Relaxed surfaces of NbN5Hf4 (P-6m2)

Miller indices refer to the conventional cell with roughly a = 3.1 Å, c = 13.6 Å. A slab's termination, or an adsorbate's site, needn't be the most stable one. Unless it was free, the lattice is the bulk crystal's, which may come from another functional.

A (10-10) slab (16 Hf, 20 N and 4 Nb atoms), relaxed in RPBE with the first 22 atoms held:
40
Lattice="3.1674 0 0 0 13.616 0 0 0 27.801" pbc="T T F"
Nb 0 0 6.626
N 1.584 1.387 7.229
N 1.584 12.229 7.229
Hf 0 2.663 8.175
Hf 0 10.953 8.175
N 1.584 4.084 8.879
N 1.584 9.532 8.879
Nb 1.584 0 9.097
N 0 1.346 9.907
Hf 0 5.339 9.907
Hf 0 8.277 9.907
N 0 12.27 9.907
Hf 1.584 2.743 10.822
N 1.584 6.808 10.822
Hf 1.584 10.873 10.822
Nb 0 0 11.736
N 0 4.018 11.736
N 0 9.598 11.736
N 1.584 1.346 12.65
Hf 1.584 5.339 12.65
Hf 1.584 8.277 12.65
N 1.584 12.27 12.65
Hf 0 2.693 13.565
N 0 6.808 13.576
Hf 0 10.923 13.565
Nb 1.584 0 14.516
N 1.584 3.966 14.501
N 1.584 9.65 14.501
N 0 1.376 15.384
Hf 0 5.329 15.373
Hf 0 8.287 15.373
N 0 12.24 15.384
Hf 1.584 2.759 16.288
N 1.584 6.808 16.28
Hf 1.584 10.857 16.288
N 0 3.912 17.342
N 0 9.704 17.342
Hf 1.584 5.399 18.021
Hf 1.584 8.217 18.021
N 0 6.808 18.688

A (10-10) slab (16 Hf, 20 N and 4 Nb atoms), relaxed in RPBE with the first 22 atoms held:
40
Lattice="3.1674 0 0 0 13.616 0 0 0 27.801" pbc="T T F"
N 0 6.808 6.601
Hf 1.584 5.395 7.268
Hf 1.584 8.221 7.268
N 0 3.91 7.963
N 0 9.706 7.963
Hf 1.584 2.764 9.036
N 1.584 6.808 9.001
Hf 1.584 10.852 9.036
N 0 1.346 9.907
Hf 0 5.339 9.907
Hf 0 8.277 9.907
N 0 12.27 9.907
Nb 1.584 0 10.822
N 1.584 4.018 10.822
N 1.584 9.598 10.822
Hf 0 2.743 11.736
N 0 6.808 11.736
Hf 0 10.873 11.736
N 1.584 1.346 12.65
Hf 1.584 5.339 12.65
Hf 1.584 8.277 12.65
N 1.584 12.27 12.65
Nb 0 0 13.486
N 0 4.085 13.588
N 0 9.531 13.588
Hf 1.584 2.754 14.465
N 1.584 6.808 14.499
Hf 1.584 10.861 14.465
N 0 1.359 15.336
N 0 12.257 15.336
Hf 0 5.274 15.466
Hf 0 8.342 15.466
Nb 1.584 0 16.135
N 1.584 4.073 16.45
N 1.584 9.543 16.45
Hf 0 2.627 17.11
Hf 0 10.989 17.11
N 1.584 1.382 18.065
N 1.584 12.234 18.065
Nb 0 0 18.633

A (10-10) slab with H added as an adsorbate (1 H, 32 Hf, 40 N and 8 Nb atoms), relaxed in RPBE with the first 44 atoms held:
81
Lattice="6.3349 0 0 0 13.616 0 0 0 27.801" pbc="T T F"
N 0 6.808 6.601
N 3.167 6.808 6.601
Hf 1.584 5.395 7.268
Hf 4.751 5.395 7.268
Hf 1.584 8.221 7.268
Hf 4.751 8.221 7.268
N 0 3.91 7.963
N 3.167 3.91 7.963
N 0 9.706 7.963
N 3.167 9.706 7.963
Hf 1.584 2.764 9.036
Hf 4.751 2.764 9.036
N 1.584 6.808 9.001
N 4.751 6.808 9.001
Hf 1.584 10.852 9.036
Hf 4.751 10.852 9.036
N 0 1.346 9.907
N 3.167 1.346 9.907
Hf 0 5.339 9.907
Hf 3.167 5.339 9.907
Hf 0 8.277 9.907
Hf 3.167 8.277 9.907
N 0 12.27 9.907
N 3.167 12.27 9.907
Nb 1.584 0 10.822
Nb 4.751 0 10.822
N 1.584 4.018 10.822
N 4.751 4.018 10.822
N 1.584 9.598 10.822
N 4.751 9.598 10.822
Hf 0 2.743 11.736
Hf 3.167 2.743 11.736
N 0 6.808 11.736
N 3.167 6.808 11.736
Hf 0 10.873 11.736
Hf 3.167 10.873 11.736
N 1.584 1.346 12.65
N 4.751 1.346 12.65
Hf 1.584 5.339 12.65
Hf 4.751 5.339 12.65
Hf 1.584 8.277 12.65
Hf 4.751 8.277 12.65
N 1.584 12.27 12.65
N 4.751 12.27 12.65
Nb 0 0 13.483
Nb 3.167 0 13.486
N 0 4.065 13.581
N 3.167 4.074 13.579
N 3.167 9.542 13.579
N 0 9.551 13.581
Hf 1.574 2.75 14.464
Hf 4.761 2.75 14.464
N 1.583 6.808 14.525
N 4.752 6.808 14.525
Hf 1.574 10.866 14.464
Hf 4.761 10.866 14.464
N 0 1.36 15.345
N 3.167 1.366 15.347
N 3.167 12.249 15.347
N 0 12.256 15.345
Hf 3.167 5.259 15.427
Hf 3.167 8.357 15.427
Hf 0 5.31 15.48
Hf 0 8.306 15.48
Nb 1.582 0 16.148
Nb 4.752 0 16.148
N 1.593 4.065 16.441
N 4.741 4.065 16.441
N 1.593 9.551 16.441
N 4.741 9.551 16.441
H 0 6.808 16.856
Hf 0 2.636 17.112
Hf 3.167 2.628 17.116
Hf 0 10.979 17.112
Hf 3.167 10.988 17.116
N 1.583 1.379 18.058
N 4.751 1.379 18.058
N 1.583 12.237 18.058
N 4.751 12.237 18.058
Nb 0 0 18.644
Nb 3.167 0 18.645

A (10-10) slab with H added as an adsorbate (1 H, 32 Hf, 40 N and 8 Nb atoms), relaxed in RPBE with the first 44 atoms held:
81
Lattice="6.3349 0 0 0 13.616 0 0 0 27.801" pbc="T T F"
N 0 6.808 6.601
N 3.167 6.808 6.601
Hf 1.584 5.395 7.268
Hf 4.751 5.395 7.268
Hf 1.584 8.221 7.268
Hf 4.751 8.221 7.268
N 0 3.91 7.963
N 3.167 3.91 7.963
N 0 9.706 7.963
N 3.167 9.706 7.963
Hf 1.584 2.764 9.036
Hf 4.751 2.764 9.036
N 1.584 6.808 9.001
N 4.751 6.808 9.001
Hf 1.584 10.852 9.036
Hf 4.751 10.852 9.036
N 0 1.346 9.907
N 3.167 1.346 9.907
Hf 0 5.339 9.907
Hf 3.167 5.339 9.907
Hf 0 8.277 9.907
Hf 3.167 8.277 9.907
N 0 12.27 9.907
N 3.167 12.27 9.907
Nb 1.584 0 10.822
Nb 4.751 0 10.822
N 1.584 4.018 10.822
N 4.751 4.018 10.822
N 1.584 9.598 10.822
N 4.751 9.598 10.822
Hf 0 2.743 11.736
Hf 3.167 2.743 11.736
N 0 6.808 11.736
N 3.167 6.808 11.736
Hf 0 10.873 11.736
Hf 3.167 10.873 11.736
N 1.584 1.346 12.65
N 4.751 1.346 12.65
Hf 1.584 5.339 12.65
Hf 4.751 5.339 12.65
Hf 1.584 8.277 12.65
Hf 4.751 8.277 12.65
N 1.584 12.27 12.65
N 4.751 12.27 12.65
Nb 0.011 0 13.49
Nb 3.157 0 13.49
N 3.173 4.085 13.585
N 6.33 4.085 13.585
N 3.173 9.53 13.585
N 6.33 9.53 13.585
Hf 1.584 2.765 14.467
Hf 4.751 2.755 14.457
N 1.584 6.808 14.497
N 4.751 6.808 14.506
Hf 1.584 10.851 14.467
Hf 4.751 10.861 14.457
N 3.176 1.363 15.348
N 6.326 1.363 15.348
N 3.176 12.253 15.348
N 6.326 12.253 15.348
Hf 0.006 5.276 15.461
Hf 3.162 5.276 15.461
Hf 0.006 8.34 15.461
Hf 3.162 8.34 15.461
Nb 1.584 0 16.159
Nb 4.751 0 16.156
N 4.751 4.051 16.434
N 4.751 9.565 16.434
N 1.584 4.073 16.475
N 1.584 9.542 16.475
Hf 0.015 2.625 17.11
Hf 3.152 2.625 17.11
Hf 0.015 10.991 17.11
Hf 3.152 10.991 17.11
N 4.751 1.373 17.975
N 4.751 12.243 17.975
N 1.584 1.331 18.054
N 1.584 12.285 18.054
Nb 3.265 0 18.713
Nb 6.237 0 18.713
H 4.751 0 20.115

A (10-10) slab with H added as an adsorbate (1 H, 32 Hf, 40 N and 8 Nb atoms), relaxed in RPBE with the first 44 atoms held:
81
Lattice="6.3349 0 0 0 13.616 0 0 0 27.801" pbc="T T F"
N 0 6.808 6.601
N 3.167 6.808 6.601
Hf 1.584 5.395 7.268
Hf 4.751 5.395 7.268
Hf 1.584 8.221 7.268
Hf 4.751 8.221 7.268
N 0 3.91 7.963
N 3.167 3.91 7.963
N 0 9.706 7.963
N 3.167 9.706 7.963
Hf 1.584 2.764 9.036
Hf 4.751 2.764 9.036
N 1.584 6.808 9.001
N 4.751 6.808 9.001
Hf 1.584 10.852 9.036
Hf 4.751 10.852 9.036
N 0 1.346 9.907
N 3.167 1.346 9.907
Hf 0 5.339 9.907
Hf 3.167 5.339 9.907
Hf 0 8.277 9.907
Hf 3.167 8.277 9.907
N 0 12.27 9.907
N 3.167 12.27 9.907
Nb 1.584 0 10.822
Nb 4.751 0 10.822
N 1.584 4.018 10.822
N 4.751 4.018 10.822
N 1.584 9.598 10.822
N 4.751 9.598 10.822
Hf 0 2.743 11.736
Hf 3.167 2.743 11.736
N 0 6.808 11.736
N 3.167 6.808 11.736
Hf 0 10.873 11.736
Hf 3.167 10.873 11.736
N 1.584 1.346 12.65
N 4.751 1.346 12.65
Hf 1.584 5.339 12.65
Hf 4.751 5.339 12.65
Hf 1.584 8.277 12.65
Hf 4.751 8.277 12.65
N 1.584 12.27 12.65
N 4.751 12.27 12.65
Nb 0 0.001 13.489
Nb 3.167 0 13.494
N 0 4.087 13.582
N 3.167 4.086 13.586
N 0 9.529 13.585
N 3.167 9.532 13.587
Hf 1.58 2.758 14.456
Hf 4.755 2.758 14.456
N 1.584 6.809 14.499
N 4.751 6.809 14.499
Hf 1.582 10.857 14.462
Hf 4.753 10.857 14.462
N 3.167 1.372 15.345
N 3.167 12.247 15.35
N 0 1.364 15.353
N 0 12.25 15.352
Hf 0 5.275 15.462
Hf 3.167 5.275 15.46
Hf 0 8.333 15.459
Hf 3.167 8.335 15.459
Nb 1.578 -0.001 16.16
Nb 4.757 -0.001 16.16
N 1.585 9.543 16.448
N 4.75 9.543 16.448
N 1.584 4.062 16.451
N 4.751 4.062 16.451
Hf 0 2.623 17.12
Hf 3.167 2.626 17.1
Hf 0 10.976 17.116
Hf 3.167 10.98 17.108
N 1.58 1.35 18.011
N 4.755 1.35 18.011
N 1.57 12.245 18.042
N 4.765 12.245 18.042
Nb 3.167 0.004 18.629
Nb 0 13.599 18.715
H 0 0.747 20.39

A (10-10) slab with S added as an adsorbate (32 Hf, 40 N, 8 Nb and 1 S atoms), relaxed in RPBE with the first 44 atoms held:
81
Lattice="6.3349 0 0 0 13.616 0 0 0 27.801" pbc="T T F"
N 0 6.808 6.601
N 3.167 6.808 6.601
Hf 1.584 5.395 7.268
Hf 4.751 5.395 7.268
Hf 1.584 8.221 7.268
Hf 4.751 8.221 7.268
N 0 3.91 7.963
N 3.167 3.91 7.963
N 0 9.706 7.963
N 3.167 9.706 7.963
Hf 1.584 2.764 9.036
Hf 4.751 2.764 9.036
N 1.584 6.808 9.001
N 4.751 6.808 9.001
Hf 1.584 10.852 9.036
Hf 4.751 10.852 9.036
N 0 1.346 9.907
N 3.167 1.346 9.907
Hf 0 5.339 9.907
Hf 3.167 5.339 9.907
Hf 0 8.277 9.907
Hf 3.167 8.277 9.907
N 0 12.27 9.907
N 3.167 12.27 9.907
Nb 1.584 0 10.822
Nb 4.751 0 10.822
N 1.584 4.018 10.822
N 4.751 4.018 10.822
N 1.584 9.598 10.822
N 4.751 9.598 10.822
Hf 0 2.743 11.736
Hf 3.167 2.743 11.736
N 0 6.808 11.736
N 3.167 6.808 11.736
Hf 0 10.873 11.736
Hf 3.167 10.873 11.736
N 1.584 1.346 12.65
N 4.751 1.346 12.65
Hf 1.584 5.339 12.65
Hf 4.751 5.339 12.65
Hf 1.584 8.277 12.65
Hf 4.751 8.277 12.65
N 1.584 12.27 12.65
N 4.751 12.27 12.65
Nb 3.173 0 13.495
Nb 6.329 0 13.495
N 0.005 4.085 13.579
N 3.163 4.085 13.579
N 0.005 9.531 13.579
N 3.163 9.531 13.579
Hf 1.584 2.763 14.456
Hf 4.751 2.77 14.465
N 1.584 6.808 14.514
N 4.751 6.808 14.494
Hf 4.751 10.846 14.465
Hf 1.584 10.853 14.456
N 0.001 1.366 15.348
N 3.166 1.366 15.348
N 0.001 12.25 15.348
N 3.166 12.25 15.348
Hf 3.173 5.275 15.459
Hf 6.329 5.275 15.459
Hf 3.173 8.341 15.459
Hf 6.329 8.341 15.459
Nb 1.584 0 16.151
Nb 4.751 0 16.167
N 1.584 4.047 16.444
N 1.584 9.569 16.444
N 4.751 4.064 16.476
N 4.751 9.552 16.476
Hf 3.186 2.629 17.112
Hf 6.316 2.629 17.112
Hf 3.186 10.987 17.112
Hf 6.316 10.987 17.112
N 1.584 1.345 17.914
N 1.584 12.272 17.914
N 4.751 1.329 18.059
N 4.751 12.289 18.058
Nb 0.12 0.001 18.751
Nb 3.046 0.001 18.751
S 1.584 0.001 20.728

A (10-10) slab with S added as an adsorbate (32 Hf, 40 N, 8 Nb and 1 S atoms), relaxed in RPBE with the first 44 atoms held:
81
Lattice="6.3349 0 0 0 13.616 0 0 0 27.801" pbc="T T F"
N 0 6.808 6.601
N 3.167 6.808 6.601
Hf 1.584 5.395 7.268
Hf 4.751 5.395 7.268
Hf 1.584 8.221 7.268
Hf 4.751 8.221 7.268
N 0 3.91 7.963
N 3.167 3.91 7.963
N 0 9.706 7.963
N 3.167 9.706 7.963
Hf 1.584 2.764 9.036
Hf 4.751 2.764 9.036
N 1.584 6.808 9.001
N 4.751 6.808 9.001
Hf 1.584 10.852 9.036
Hf 4.751 10.852 9.036
N 0 1.346 9.907
N 3.167 1.346 9.907
Hf 0 5.339 9.907
Hf 3.167 5.339 9.907
Hf 0 8.277 9.907
Hf 3.167 8.277 9.907
N 0 12.27 9.907
N 3.167 12.27 9.907
Nb 1.584 0 10.822
Nb 4.751 0 10.822
N 1.584 4.018 10.822
N 4.751 4.018 10.822
N 1.584 9.598 10.822
N 4.751 9.598 10.822
Hf 0 2.743 11.736
Hf 3.167 2.743 11.736
N 0 6.808 11.736
N 3.167 6.808 11.736
Hf 0 10.873 11.736
Hf 3.167 10.873 11.736
N 1.584 1.346 12.65
N 4.751 1.346 12.65
Hf 1.584 5.339 12.65
Hf 4.751 5.339 12.65
Hf 1.584 8.277 12.65
Hf 4.751 8.277 12.65
N 1.584 12.27 12.65
N 4.751 12.27 12.65
Nb 0.009 0 13.484
Nb 3.159 0 13.484
N 0.001 4.078 13.603
N 3.167 4.078 13.603
N 0.001 9.538 13.603
N 3.166 9.538 13.603
Hf 4.751 2.731 14.439
N 4.751 6.808 14.363
Hf 4.751 10.884 14.439
Hf 1.584 2.752 14.463
Hf 1.584 10.864 14.463
N 1.584 6.808 14.627
N 3.172 1.359 15.35
N 6.33 1.359 15.35
N 3.172 12.257 15.35
N 6.33 12.257 15.35
Hf 3.207 5.29 15.497
Hf 6.295 5.29 15.497
Hf 3.207 8.325 15.497
Hf 6.295 8.325 15.497
Nb 1.584 0 16.164
Nb 4.751 0 16.17
N 4.751 3.892 16.363
N 1.584 4.069 16.449
N 1.584 9.547 16.448
N 4.751 9.724 16.363
Hf 0.007 2.605 17.118
Hf 3.16 2.605 17.118
Hf 0.007 11.011 17.118
Hf 3.16 11.011 17.118
S 4.751 6.808 17.226
N 1.584 1.369 18.078
N 4.751 1.369 18.064
N 1.584 12.246 18.078
N 4.751 12.247 18.064
Nb 0.001 0 18.68
Nb 3.167 0 18.68

A (10-10) slab with S added as an adsorbate (32 Hf, 40 N, 8 Nb and 1 S atoms), relaxed in RPBE with the first 44 atoms held:
81
Lattice="6.3349 0 0 0 13.616 0 0 0 27.801" pbc="T T F"
N 0 6.808 6.601
N 3.167 6.808 6.601
Hf 1.584 5.395 7.268
Hf 4.751 5.395 7.268
Hf 1.584 8.221 7.268
Hf 4.751 8.221 7.268
N 0 3.91 7.963
N 3.167 3.91 7.963
N 0 9.706 7.963
N 3.167 9.706 7.963
Hf 1.584 2.764 9.036
Hf 4.751 2.764 9.036
N 1.584 6.808 9.001
N 4.751 6.808 9.001
Hf 1.584 10.852 9.036
Hf 4.751 10.852 9.036
N 0 1.346 9.907
N 3.167 1.346 9.907
Hf 0 5.339 9.907
Hf 3.167 5.339 9.907
Hf 0 8.277 9.907
Hf 3.167 8.277 9.907
N 0 12.27 9.907
N 3.167 12.27 9.907
Nb 1.584 0 10.822
Nb 4.751 0 10.822
N 1.584 4.018 10.822
N 4.751 4.018 10.822
N 1.584 9.598 10.822
N 4.751 9.598 10.822
Hf 0 2.743 11.736
Hf 3.167 2.743 11.736
N 0 6.808 11.736
N 3.167 6.808 11.736
Hf 0 10.873 11.736
Hf 3.167 10.873 11.736
N 1.584 1.346 12.65
N 4.751 1.346 12.65
Hf 1.584 5.339 12.65
Hf 4.751 5.339 12.65
Hf 1.584 8.277 12.65
Hf 4.751 8.277 12.65
N 1.584 12.27 12.65
N 4.751 12.27 12.65
Nb 0 0 13.492
Nb 3.167 0 13.499
N 0 4.085 13.578
N 3.167 4.085 13.583
N 0 9.531 13.578
N 3.167 9.531 13.583
Hf 1.583 2.766 14.459
Hf 4.752 2.766 14.459
N 1.584 6.808 14.495
N 4.751 6.808 14.495
Hf 1.583 10.85 14.459
Hf 4.752 10.85 14.459
N 3.167 1.378 15.344
N 3.167 12.238 15.344
N 0 1.371 15.353
N 0 12.245 15.353
Hf 0 5.278 15.455
Hf 3.167 5.277 15.457
Hf 0 8.338 15.455
Hf 3.167 8.339 15.457
Nb 1.576 0 16.16
Nb 4.759 0 16.16
N 1.584 4.062 16.452
N 4.751 4.062 16.452
N 1.584 9.554 16.452
N 4.751 9.554 16.452
Hf 0 2.629 17.116
Hf 3.167 2.636 17.109
Hf 0 10.987 17.116
Hf 3.167 10.98 17.109
N 1.568 1.35 18.005
N 4.767 1.35 18.005
N 1.568 12.266 18.005
N 4.767 12.266 18.005
Nb 3.167 0 18.621
Nb 0 0 18.785
S 0 0 21.018
